Relaxed structures: Pm-3m BaSnO3(100) on P4/nmm ThOTe(001)

5 cells of BaSnO3(100) on 5 of ThOTe(001), with [01-2] along [120]; the film is strained by +0.2% and +0.2% in the plane and +0.1% along its normal. The learned potential PET-MAD placed the film on the substrate, for up to three pairs of terminations. DFT then relaxed up to 6 Å on each side of the interface, with the rest of the substrate held and the rest of the film rigid, and the same atoms of each slab alone.

The interface (25 Ba, 105 O, 25 Sn, 30 Te and 30 Th atoms), relaxed in r2SCAN+rVV10:
215
Lattice="4.1307 8.2614 0 -8.2614 4.1307 0 0 0 56" pbc="T T F"
Te -6.199 4.131 6.851
Te -2.068 4.131 6.851
Te 2.063 4.131 6.851
Te -2.068 8.262 6.851
Te 2.063 8.262 6.851
Th -0.004 2.065 8.402
Th -4.135 6.196 8.402
Th -0.004 6.196 8.402
Th -4.135 10.326 8.402
Th -0.004 10.326 8.402
O 0 -0.001 9.643
O -2.066 2.066 9.645
O -4.131 4.13 9.643
O 0 4.13 9.643
O -6.197 6.196 9.645
O -2.066 6.196 9.645
O 2.065 6.196 9.645
O -4.131 8.261 9.643
O 0 8.261 9.643
O -2.066 10.327 9.645
Th -6.199 4.132 10.912
Th -2.068 4.132 10.912
Th 2.063 4.132 10.912
Th -2.068 8.262 10.912
Th 2.063 8.262 10.912
Te -4.131 2.065 12.38
Te 0 2.065 12.38
Te -4.131 6.196 12.38
Te 0 6.196 12.38
Te -4.131 10.327 12.38
Te -6.196 4.131 14.508
Te -2.065 4.131 14.508
Te 2.065 4.131 14.508
Te -2.065 8.261 14.508
Te 2.065 8.261 14.508
Th -4.131 2.065 15.996
Th 0 2.065 15.996
Th -4.131 6.196 15.996
Th 0 6.196 15.996
Th -4.131 10.327 15.996
O 0 0 17.277
O -2.065 2.065 17.277
O -4.131 4.131 17.277
O 0 4.131 17.277
O -6.196 6.196 17.277
O -2.065 6.196 17.277
O 2.065 6.196 17.277
O -4.131 8.261 17.277
O 0 8.261 17.277
O -2.065 10.327 17.277
Th -6.196 4.131 18.558
Th -2.065 4.131 18.558
Th 2.065 4.131 18.558
Th -2.065 8.261 18.558
Th 2.065 8.261 18.558
Te -4.131 2.065 20.046
Te 0 2.065 20.046
Te -4.131 6.196 20.046
Te 0 6.196 20.046
Te -4.131 10.327 20.046
Te -6.196 4.131 22.174
Te -2.065 4.131 22.174
Te 2.065 4.131 22.174
Te -2.065 8.261 22.174
Te 2.065 8.261 22.174
Th 0.001 2.071 23.655
Th -4.131 6.196 23.656
Th -0.001 6.191 23.657
Th -4.125 10.326 23.655
Th -0.005 10.328 23.657
O -2.061 2.058 24.949
O -4.13 4.125 24.91
O -0.001 4.13 24.918
O -6.203 6.195 24.91
O -2.061 6.197 24.91
O 2.062 6.205 24.946
O -4.132 8.268 24.91
O 0.008 8.266 24.946
O 4.122 8.259 24.95
O -2.067 10.327 24.918
Th -6.181 4.14 26.196
Th -2.075 4.147 26.196
Th -6.187 8.247 26.196
Th -2.081 8.252 26.196
Th 2.064 8.261 26.177
Te -4.134 6.196 27.747
Te -4.15 2.09 27.76
Te 0.027 2.085 27.761
Te -0.023 6.18 27.759
Te -4.115 10.301 27.76
O -2.939 4.541 30.706
O -5.857 4.952 30.699
O -2.525 7.459 30.701
O -5.445 7.871 30.695
Sn 1.171 2.483 30.793
Sn -4.601 3.309 30.8
O -0.063 4.142 30.834
Sn -1.295 5.798 30.801
Sn -3.784 9.104 30.794
O -2.126 10.337 30.835
O -0.486 1.237 30.89
O 3.228 6.628 30.884
O 0.358 7.046 30.894
Sn 2.002 8.271 30.904
O 0.776 9.915 30.898
O 1.23 2.479 32.818
Ba -1.712 2.913 32.803
O -4.598 3.369 32.823
Ba 1.589 5.367 32.801
O -1.353 5.802 32.823
Ba -4.194 6.207 32.767
Ba -0.901 8.687 32.803
O -3.791 9.047 32.818
Ba -3.356 11.987 32.801
O 2.005 8.268 32.893
O -0.472 1.255 34.889
Sn 1.181 2.486 34.888
Sn -4.604 3.319 34.889
O -0.062 4.14 34.865
O -2.954 4.557 34.892
O -5.843 4.967 34.891
Sn -1.306 5.795 34.889
O 3.248 6.615 34.891
O 0.347 7.026 34.891
O -2.545 7.446 34.89
O -5.433 7.855 34.89
Sn 2.003 8.271 34.909
Sn -3.782 9.094 34.888
O 0.758 9.927 34.889
O -2.128 10.337 34.865
O 1.177 2.488 36.942
Ba -1.715 2.901 36.942
O -4.606 3.314 36.942
Ba 1.59 5.38 36.942
O -1.302 5.793 36.942
Ba -4.193 6.206 36.942
O 2.003 8.271 36.942
Ba -0.889 8.684 36.942
O -3.78 9.097 36.942
Ba -3.367 11.989 36.942
O -0.476 1.249 39.006
Sn 1.177 2.488 39.006
Sn -4.606 3.314 39.006
O -0.063 4.141 39.006
O -2.954 4.553 39.006
O -5.845 4.967 39.006
Sn -1.302 5.793 39.006
O 3.242 6.619 39.006
O 0.351 7.032 39.006
O -2.541 7.445 39.006
O -5.432 7.858 39.006
Sn 2.003 8.271 39.006
Sn -3.78 9.097 39.006
O 0.764 9.924 39.006
O -2.128 10.337 39.006
O 1.177 2.488 41.07
Ba -1.715 2.901 41.07
O -4.606 3.314 41.07
Ba 1.59 5.38 41.07
O -1.302 5.793 41.07
Ba -4.193 6.206 41.07
O 2.003 8.271 41.07
Ba -0.889 8.684 41.07
O -3.78 9.097 41.07
Ba -3.367 11.989 41.07
O -0.476 1.249 43.133
Sn 1.177 2.488 43.133
Sn -4.606 3.314 43.133
O -0.063 4.141 43.133
O -2.954 4.553 43.133
O -5.845 4.967 43.133
Sn -1.302 5.793 43.133
O 3.242 6.619 43.133
O 0.351 7.032 43.133
O -2.541 7.445 43.133
O -5.432 7.858 43.133
Sn 2.003 8.271 43.133
Sn -3.78 9.097 43.133
O 0.764 9.924 43.133
O -2.128 10.337 43.133
O 1.176 2.486 45.195
Ba -1.716 2.898 45.165
O -4.607 3.313 45.195
Ba 1.589 5.377 45.165
O -1.303 5.791 45.195
Ba -4.194 6.203 45.165
O 2.002 8.27 45.195
Ba -0.89 8.681 45.165
O -3.781 9.096 45.195
Ba -3.368 11.986 45.165
O -0.475 1.247 47.241
O -0.062 4.138 47.24
O -2.954 4.552 47.241
O -5.845 4.964 47.24
O 3.242 6.616 47.24
O 0.351 7.03 47.241
O -2.541 7.443 47.24
O -5.432 7.856 47.241
O 0.764 9.921 47.24
O -2.128 10.335 47.241
Sn 1.176 2.485 47.263
Sn -4.607 3.311 47.263
Sn -1.302 5.79 47.263
Sn 2.002 8.268 47.263
Sn -3.781 9.094 47.263
Ba -1.712 2.9 49.172
Ba 1.593 5.378 49.172
Ba -4.19 6.205 49.172
Ba -0.886 8.683 49.172
Ba -3.364 11.988 49.172
O 1.177 2.483 49.301
O -4.606 3.31 49.301
O -1.302 5.788 49.301
O 2.003 8.266 49.301
O -3.78 9.093 49.301

The strained slab of Pm-3m BaSnO3(100) alone (25 Ba, 75 O and 25 Sn atoms), relaxed in r2SCAN+rVV10:
125
Lattice="4.1307 8.2614 0 -8.2614 4.1307 0 0 0 32" pbc="T T F"
O -0.48 1.251 6.755
Sn 1.172 2.49 6.769
Sn -4.611 3.316 6.769
O -0.067 4.142 6.755
O -2.958 4.555 6.755
O -5.85 4.968 6.755
Sn -1.306 5.795 6.769
O 3.238 6.621 6.755
O 0.346 7.034 6.755
O -2.545 7.447 6.755
O -5.437 7.86 6.755
Sn 1.999 8.273 6.769
Sn -3.784 9.099 6.769
O 0.759 9.925 6.755
O -2.132 10.338 6.755
Ba -1.719 2.904 8.742
Ba 1.586 5.382 8.742
Ba -4.197 6.208 8.742
Ba -0.893 8.687 8.742
Ba -3.371 11.991 8.742
O 1.172 2.49 8.786
O -4.611 3.317 8.786
O -1.306 5.795 8.786
O 1.998 8.273 8.786
O -3.785 9.1 8.786
O -0.48 1.252 10.839
Sn 1.172 2.491 10.847
Sn -4.611 3.317 10.847
O -0.067 4.143 10.839
O -2.959 4.556 10.839
O -5.85 4.97 10.839
Sn -1.306 5.796 10.847
O 3.237 6.622 10.839
O 0.346 7.035 10.839
O -2.546 7.448 10.839
O -5.437 7.861 10.839
Sn 1.998 8.274 10.847
Sn -3.785 9.1 10.847
O 0.759 9.926 10.839
O -2.132 10.339 10.839
O 1.172 2.492 12.899
Ba -1.719 2.905 12.899
O -4.611 3.318 12.899
Ba 1.585 5.384 12.899
O -1.306 5.797 12.899
Ba -4.198 6.21 12.899
O 1.998 8.275 12.899
Ba -0.893 8.688 12.899
O -3.785 9.101 12.899
Ba -3.372 11.993 12.899
O -0.48 1.253 14.962
Sn 1.172 2.492 14.962
Sn -4.611 3.318 14.962
O -0.067 4.144 14.962
O -2.959 4.557 14.962
O -5.85 4.971 14.962
Sn -1.306 5.797 14.962
O 3.237 6.623 14.962
O 0.346 7.036 14.962
O -2.546 7.449 14.962
O -5.437 7.862 14.962
Sn 1.998 8.275 14.962
Sn -3.785 9.101 14.962
O 0.759 9.927 14.962
O -2.133 10.34 14.962
O 1.172 2.492 17.026
Ba -1.719 2.905 17.026
O -4.611 3.318 17.026
Ba 1.585 5.384 17.026
O -1.306 5.797 17.026
Ba -4.198 6.21 17.026
O 1.998 8.275 17.026
Ba -0.893 8.688 17.026
O -3.785 9.101 17.026
Ba -3.372 11.993 17.026
O -0.48 1.253 19.09
Sn 1.172 2.492 19.09
Sn -4.611 3.318 19.09
O -0.067 4.144 19.09
O -2.959 4.557 19.09
O -5.85 4.971 19.09
Sn -1.306 5.797 19.09
O 3.237 6.623 19.09
O 0.346 7.036 19.09
O -2.546 7.449 19.09
O -5.437 7.862 19.09
Sn 1.998 8.275 19.09
Sn -3.785 9.101 19.09
O 0.759 9.927 19.09
O -2.133 10.34 19.09
Ba -1.721 2.902 21.121
Ba 1.584 5.38 21.121
Ba -4.199 6.207 21.121
Ba -0.895 8.685 21.121
Ba -3.373 11.99 21.121
O 1.171 2.49 21.151
O -4.612 3.317 21.151
O -1.307 5.795 21.151
O 1.997 8.274 21.151
O -3.786 9.1 21.151
O -0.48 1.251 23.197
Sn 1.172 2.489 23.22
Sn -4.611 3.315 23.22
O -0.067 4.142 23.197
O -2.958 4.556 23.197
O -5.85 4.968 23.197
Sn -1.307 5.793 23.22
O 3.237 6.62 23.197
O 0.346 7.034 23.197
O -2.546 7.446 23.197
O -5.437 7.86 23.197
Sn 1.998 8.272 23.22
Sn -3.785 9.098 23.22
O 0.759 9.925 23.197
O -2.132 10.338 23.197
Ba -1.717 2.904 25.128
Ba 1.588 5.382 25.128
Ba -4.195 6.208 25.128
Ba -0.89 8.687 25.128
Ba -3.369 11.991 25.128
O 1.172 2.487 25.257
O -4.611 3.313 25.257
O -1.306 5.792 25.257
O 1.998 8.27 25.257
O -3.785 9.097 25.257

The interface (25 Ba, 105 O, 25 Sn, 30 Te and 30 Th atoms), relaxed in r2SCAN+rVV10:
215
Lattice="4.1307 8.2614 0 -8.2614 4.1307 0 0 0 56" pbc="T T F"
Te -6.199 4.131 6.712
Te -2.068 4.131 6.712
Te 2.063 4.131 6.712
Te -2.068 8.262 6.712
Te 2.063 8.262 6.712
Th -0.004 2.065 8.263
Th -4.135 6.196 8.263
Th -0.004 6.196 8.263
Th -4.135 10.326 8.263
Th -0.004 10.326 8.263
O 0 -0.001 9.504
O -2.066 2.066 9.506
O -4.131 4.13 9.504
O 0 4.13 9.504
O -6.197 6.196 9.506
O -2.066 6.196 9.506
O 2.065 6.196 9.506
O -4.131 8.261 9.504
O 0 8.261 9.504
O -2.066 10.327 9.506
Th -6.199 4.132 10.773
Th -2.068 4.132 10.773
Th 2.063 4.132 10.773
Th -2.068 8.262 10.773
Th 2.063 8.262 10.773
Te -4.131 2.065 12.241
Te 0 2.065 12.241
Te -4.131 6.196 12.241
Te 0 6.196 12.241
Te -4.131 10.327 12.241
Te -6.196 4.131 14.369
Te -2.065 4.131 14.369
Te 2.065 4.131 14.369
Te -2.065 8.261 14.369
Te 2.065 8.261 14.369
Th -4.131 2.065 15.857
Th 0 2.065 15.857
Th -4.131 6.196 15.857
Th 0 6.196 15.857
Th -4.131 10.327 15.857
O 0 0 17.138
O -2.065 2.065 17.138
O -4.131 4.131 17.138
O 0 4.131 17.138
O -6.196 6.196 17.138
O -2.065 6.196 17.138
O 2.065 6.196 17.138
O -4.131 8.261 17.138
O 0 8.261 17.138
O -2.065 10.327 17.138
Th -6.196 4.131 18.419
Th -2.065 4.131 18.419
Th 2.065 4.131 18.419
Th -2.065 8.261 18.419
Th 2.065 8.261 18.419
Te -4.131 2.065 19.907
Te 0 2.065 19.907
Te -4.131 6.196 19.907
Te 0 6.196 19.907
Te -4.131 10.327 19.907
Te -6.196 4.131 22.035
Te -2.065 4.131 22.035
Te 2.065 4.131 22.035
Te -2.065 8.261 22.035
Te 2.065 8.261 22.035
Th -4.129 2.07 23.508
Th -0.005 2.066 23.508
Th -4.126 6.194 23.507
Th -0.001 6.191 23.507
Th -4.131 10.327 23.511
O -0.001 0.006 24.783
O -2.066 2.068 24.787
O -4.128 4.132 24.787
O -0.003 4.129 24.787
O -6.196 6.196 24.789
O -2.064 6.192 24.786
O 2.059 6.195 24.783
O -4.13 8.255 24.782
O 0.001 8.261 24.789
O -2.059 10.327 24.782
Th -6.187 4.137 26.036
Th 2.055 4.125 26.037
Th -2.059 8.251 26.034
Th 2.06 8.271 26.038
Th -2.065 4.13 26.075
Te -0.002 2.049 27.649
Te -4.126 6.213 27.642
Te 0.015 6.192 27.646
Te -4.13 10.323 27.551
Te -0.019 10.33 27.644
O -2.082 4.206 30.848
O 0.405 0.882 30.876
O 1.243 6.698 30.874
O -4.57 7.532 30.873
O -1.277 9.984 30.875
Ba -2.479 1.316 30.993
Ba 0.81 3.81 30.989
Ba -4.976 4.605 30.992
Ba -1.685 7.101 30.988
Ba -4.149 10.405 31.062
Sn 0.401 0.906 32.909
O -0.835 2.563 32.918
O -3.728 2.962 32.919
Sn -2.082 4.208 32.891
O -0.437 5.455 32.915
O -3.328 5.854 32.916
O -6.213 6.273 32.93
Sn 1.22 6.691 32.907
Sn -4.566 7.51 32.907
O -0.018 8.339 32.93
Sn -1.254 9.986 32.908
O -6.618 3.383 32.957
O 2.452 5.033 32.955
O 2.873 7.935 32.957
O -2.908 8.743 32.955
O 0.396 0.913 34.98
Ba -2.495 1.319 34.996
Ba 0.807 3.796 34.995
O -2.082 4.209 34.971
Ba -4.972 4.62 34.996
O 1.212 6.686 34.979
Ba -1.671 7.098 34.995
O -4.561 7.503 34.979
O -1.247 9.99 34.979
Ba -4.148 10.404 35.003
Sn 0.396 0.903 37.033
O -0.843 2.556 37.033
O -3.735 2.969 37.033
O -6.626 3.382 37.033
Sn -2.083 4.208 37.033
O 2.461 5.034 37.033
O -0.43 5.447 37.033
O -3.322 5.86 37.033
O -6.213 6.274 37.033
Sn 1.222 6.686 37.033
Sn -4.561 7.513 37.033
O 2.874 7.926 37.033
O -0.017 8.339 37.033
O -2.909 8.752 37.033
Sn -1.256 9.991 37.033
O 0.396 0.903 39.097
Ba -2.496 1.317 39.097
Ba 0.809 3.795 39.097
O -2.083 4.208 39.097
Ba -4.974 4.621 39.097
O 1.222 6.686 39.097
Ba -1.669 7.1 39.097
O -4.561 7.513 39.097
O -1.256 9.991 39.097
Ba -4.148 10.404 39.097
Sn 0.396 0.903 41.161
O -0.843 2.556 41.161
O -3.735 2.969 41.161
O -6.626 3.382 41.161
Sn -2.083 4.208 41.161
O 2.461 5.034 41.161
O -0.43 5.447 41.161
O -3.322 5.86 41.161
O -6.213 6.274 41.161
Sn 1.222 6.686 41.161
Sn -4.561 7.513 41.161
O 2.874 7.926 41.161
O -0.017 8.339 41.161
O -2.909 8.752 41.161
Sn -1.256 9.991 41.161
O 0.396 0.903 43.225
Ba -2.496 1.317 43.225
Ba 0.809 3.795 43.225
O -2.083 4.208 43.225
Ba -4.974 4.621 43.225
O 1.222 6.686 43.225
Ba -1.669 7.1 43.225
O -4.561 7.513 43.225
O -1.256 9.991 43.225
Ba -4.148 10.404 43.225
Sn 0.397 0.902 45.277
O -0.844 2.555 45.281
O -3.733 2.967 45.282
O -6.627 3.381 45.281
Sn -2.082 4.207 45.277
O 2.461 5.033 45.281
O -0.429 5.446 45.282
O -3.322 5.859 45.281
O -6.212 6.272 45.282
Sn 1.223 6.685 45.277
Sn -4.56 7.511 45.277
O 2.876 7.924 45.282
O -0.018 8.338 45.281
O -2.907 8.75 45.282
Sn -1.255 9.99 45.277
O 0.396 0.9 47.336
O -2.082 4.204 47.336
O 1.223 6.683 47.336
O -4.56 7.509 47.336
O -1.256 9.987 47.336
Ba -2.495 1.313 47.39
Ba 0.809 3.792 47.39
Ba -4.974 4.618 47.39
Ba -1.669 7.096 47.39
Ba -4.148 10.401 47.39
Sn 0.397 0.9 49.36
O -0.843 2.551 49.376
O -3.732 2.963 49.376
O -6.626 3.377 49.376
Sn -2.081 4.204 49.36
O 2.461 5.029 49.376
O -0.428 5.442 49.376
O -3.322 5.856 49.376
O -6.211 6.268 49.376
Sn 1.223 6.683 49.36
Sn -4.56 7.509 49.36
O 2.877 7.92 49.376
O -0.017 8.334 49.376
O -2.906 8.746 49.376
Sn -1.255 9.987 49.36

The strained slab of Pm-3m BaSnO3(100) alone (25 Ba, 75 O and 25 Sn atoms), relaxed in r2SCAN+rVV10:
125
Lattice="4.1307 8.2614 0 -8.2614 4.1307 0 0 0 32" pbc="T T F"
O 0.396 0.904 6.747
O -2.083 4.208 6.747
O 1.222 6.687 6.747
O -4.561 7.513 6.747
O -1.256 9.992 6.747
Ba -2.495 1.318 6.881
Ba 0.809 3.796 6.881
Ba -4.974 4.622 6.881
Ba -1.669 7.101 6.881
Ba -4.148 10.405 6.881
Sn 0.396 0.904 8.78
O -0.843 2.557 8.81
O -3.735 2.97 8.81
O -6.626 3.383 8.81
Sn -2.083 4.209 8.78
O 2.461 5.035 8.81
O -0.43 5.448 8.81
O -3.322 5.861 8.81
O -6.213 6.274 8.81
Sn 1.222 6.688 8.78
Sn -4.561 7.514 8.78
O 2.874 7.927 8.81
O -0.017 8.34 8.81
O -2.909 8.753 8.81
Sn -1.256 9.992 8.78
O 0.396 0.905 10.856
Ba -2.495 1.318 10.877
Ba 0.809 3.797 10.877
O -2.083 4.21 10.856
Ba -4.974 4.623 10.877
O 1.222 6.688 10.856
Ba -1.669 7.101 10.877
O -4.561 7.514 10.856
O -1.257 9.993 10.856
Ba -4.148 10.406 10.877
Sn 0.396 0.906 12.912
O -0.843 2.558 12.912
O -3.735 2.971 12.912
O -6.626 3.384 12.912
Sn -2.082 4.21 12.912
O 2.461 5.037 12.912
O -0.43 5.45 12.912
O -3.322 5.863 12.912
O -6.213 6.276 12.912
Sn 1.222 6.689 12.912
Sn -4.561 7.515 12.912
O 2.874 7.928 12.912
O -0.017 8.341 12.912
O -2.909 8.754 12.912
Sn -1.256 9.993 12.912
O 0.396 0.906 14.976
Ba -2.496 1.319 14.976
Ba 0.809 3.797 14.976
O -2.082 4.21 14.976
Ba -4.974 4.624 14.976
O 1.222 6.689 14.976
Ba -1.669 7.102 14.976
O -4.561 7.515 14.976
O -1.256 9.993 14.976
Ba -4.148 10.407 14.976
Sn 0.396 0.906 17.04
O -0.843 2.558 17.04
O -3.735 2.971 17.04
O -6.626 3.384 17.04
Sn -2.082 4.21 17.04
O 2.461 5.037 17.04
O -0.43 5.45 17.04
O -3.322 5.863 17.04
O -6.213 6.276 17.04
Sn 1.222 6.689 17.04
Sn -4.561 7.515 17.04
O 2.874 7.928 17.04
O -0.017 8.341 17.04
O -2.909 8.754 17.04
Sn -1.256 9.993 17.04
O 0.396 0.906 19.104
Ba -2.496 1.319 19.104
Ba 0.809 3.797 19.104
O -2.082 4.21 19.104
Ba -4.974 4.624 19.104
O 1.222 6.689 19.104
Ba -1.669 7.102 19.104
O -4.561 7.515 19.104
O -1.256 9.993 19.104
Ba -4.148 10.407 19.104
Sn 0.397 0.904 21.156
O -0.844 2.557 21.16
O -3.733 2.97 21.161
O -6.627 3.383 21.16
Sn -2.081 4.209 21.156
O 2.461 5.035 21.16
O -0.429 5.448 21.161
O -3.322 5.862 21.16
O -6.212 6.274 21.161
Sn 1.223 6.688 21.156
Sn -4.56 7.514 21.156
O 2.876 7.926 21.161
O -0.017 8.34 21.16
O -2.907 8.752 21.161
Sn -1.255 9.992 21.156
O 0.397 0.902 23.215
O -2.082 4.207 23.215
O 1.223 6.685 23.215
O -4.56 7.511 23.215
O -1.256 9.99 23.215
Ba -2.495 1.316 23.269
Ba 0.809 3.794 23.269
Ba -4.974 4.62 23.269
Ba -1.669 7.099 23.269
Ba -4.147 10.403 23.269
Sn 0.397 0.902 25.239
Sn -2.081 4.207 25.239
Sn 1.223 6.685 25.239
Sn -4.559 7.511 25.239
Sn -1.255 9.99 25.239
O -0.843 2.553 25.255
O -3.732 2.966 25.255
O -6.626 3.38 25.255
O 2.461 5.032 25.255
O -0.428 5.444 25.255
O -3.322 5.858 25.255
O -6.211 6.27 25.255
O 2.877 7.923 25.255
O -0.017 8.336 25.255
O -2.906 8.749 25.255
